Relaxed structures: In2SiS

In In2SiS, every Si atom was replaced by Ge or Sn. Each began in the structure of In2SiS, and the atoms and the lattice relaxed within its symmetry.

In2SiS (R-3m), relaxed in r2SCAN-L (VASP):
{"group": "R-3m", "cell": {"a": 3.896, "c": 20.094}, "sites": [["In", "6c", 0, 0, 0.2531], ["S", "3b", 0, 0, 0.5], ["Si", "3a", 0, 0, 0]]}

In2SiS (R-3m), relaxed in HSE03 (our DFT code):
{"group": "R-3m", "cell": {"a": 3.874, "c": 20.17}, "sites": [["In", "6c", 0, 0, 0.2526], ["S", "3b", 0, 0, 0.5], ["Si", "3a", 0, 0, 0]]}

In2SiS (R-3m), relaxed in LDA (CP2K):
{"group": "R-3m", "cell": {"a": 3.808, "c": 19.964}, "sites": [["In", "6c", 0, 0, 0.2519], ["S", "3b", 0, 0, 0.5], ["Si", "3a", 0, 0, 0]]}

In2GeS (R-3m), relaxed in PBEsol (our DFT code):
{"group": "R-3m", "cell": {"a": 3.857, "c": 20.553}, "sites": [["Ge", "3a", 0, 0, 0], ["In", "6c", 0, 0, 0.2495], ["S", "3b", 0, 0, 0.5]]}

In2GeS (R-3m), relaxed in r2SCAN-L (VASP):
{"group": "R-3m", "cell": {"a": 3.927, "c": 20.518}, "sites": [["Ge", "3a", 0, 0, 0], ["In", "6c", 0, 0, 0.2505], ["S", "3b", 0, 0, 0.5]]}

In2GeS (R-3m), relaxed in HSE03 (our DFT code):
{"group": "R-3m", "cell": {"a": 3.895, "c": 20.709}, "sites": [["Ge", "3a", 0, 0, 0], ["In", "6c", 0, 0, 0.2498], ["S", "3b", 0, 0, 0.5]]}

In2SnS (R-3m), relaxed in PBEsol (our DFT code):
{"group": "R-3m", "cell": {"a": 3.835, "c": 23.197}, "sites": [["In", "6c", 0, 0, 0.2397], ["S", "3b", 0, 0, 0.5], ["Sn", "3a", 0, 0, 0]]}

In2SnS (R-3m), relaxed in r2SCAN+SOC (our DFT code):
{"group": "R-3m", "cell": {"a": 3.945, "c": 22.491}, "sites": [["In", "6c", 0, 0, 0.2415], ["S", "3b", 0, 0, 0.5], ["Sn", "3a", 0, 0, 0]]}

In2SnS (R-3m), relaxed in HSE06 (our DFT code):
{"group": "R-3m", "cell": {"a": 3.926, "c": 22.711}, "sites": [["In", "6c", 0, 0, 0.2411], ["S", "3b", 0, 0, 0.5], ["Sn", "3a", 0, 0, 0]]}

In2SnS (R-3m), relaxed in HSE03 (our DFT code):
{"group": "R-3m", "cell": {"a": 3.926, "c": 22.803}, "sites": [["In", "6c", 0, 0, 0.2409], ["S", "3b", 0, 0, 0.5], ["Sn", "3a", 0, 0, 0]]}

In2SnS (R-3m), relaxed in LDA (CP2K):
{"group": "R-3m", "cell": {"a": 3.846, "c": 22.409}, "sites": [["In", "6c", 0, 0, 0.2409], ["S", "3b", 0, 0, 0.5], ["Sn", "3a", 0, 0, 0]]}

In2GeS (R-3m), held on the lattice of In2SiS, relaxed in r2SCAN (our DFT code):
{"group": "R-3m", "cell": {"a": 3.88, "c": 20.071}, "sites": [["Ge", "3a", 0, 0, 0], ["In", "6c", 0, 0, 0.2511], ["S", "3b", 0, 0, 0.5]]}

In2GeS (R-3m), held on the lattice of In2SiS, relaxed in PBEsol (our DFT code):
{"group": "R-3m", "cell": {"a": 3.832, "c": 20.114}, "sites": [["Ge", "3a", 0, 0, 0], ["In", "6c", 0, 0, 0.25], ["S", "3b", 0, 0, 0.5]]}

In2GeS (R-3m), held on the lattice of In2SiS, relaxed in r2SCAN-L (VASP):
{"group": "R-3m", "cell": {"a": 3.896, "c": 20.093}, "sites": [["Ge", "3a", 0, 0, 0], ["In", "6c", 0, 0, 0.2508], ["S", "3b", 0, 0, 0.5]]}

In2GeS (R-3m), held on the lattice of In2SiS, relaxed in r2SCAN+SOC (our DFT code):
{"group": "R-3m", "cell": {"a": 3.879, "c": 20.059}, "sites": [["Ge", "3a", 0, 0, 0], ["In", "6c", 0, 0, 0.2512], ["S", "3b", 0, 0, 0.5]]}

In2GeS (R-3m), held on the lattice of In2SiS, relaxed in HSE06 (our DFT code):
{"group": "R-3m", "cell": {"a": 3.872, "c": 20.112}, "sites": [["Ge", "3a", 0, 0, 0], ["In", "6c", 0, 0, 0.2507], ["S", "3b", 0, 0, 0.5]]}

In2GeS (R-3m), held on the lattice of In2SiS, relaxed in HSE03 (our DFT code):
{"group": "R-3m", "cell": {"a": 3.874, "c": 20.172}, "sites": [["Ge", "3a", 0, 0, 0], ["In", "6c", 0, 0, 0.2505], ["S", "3b", 0, 0, 0.5]]}
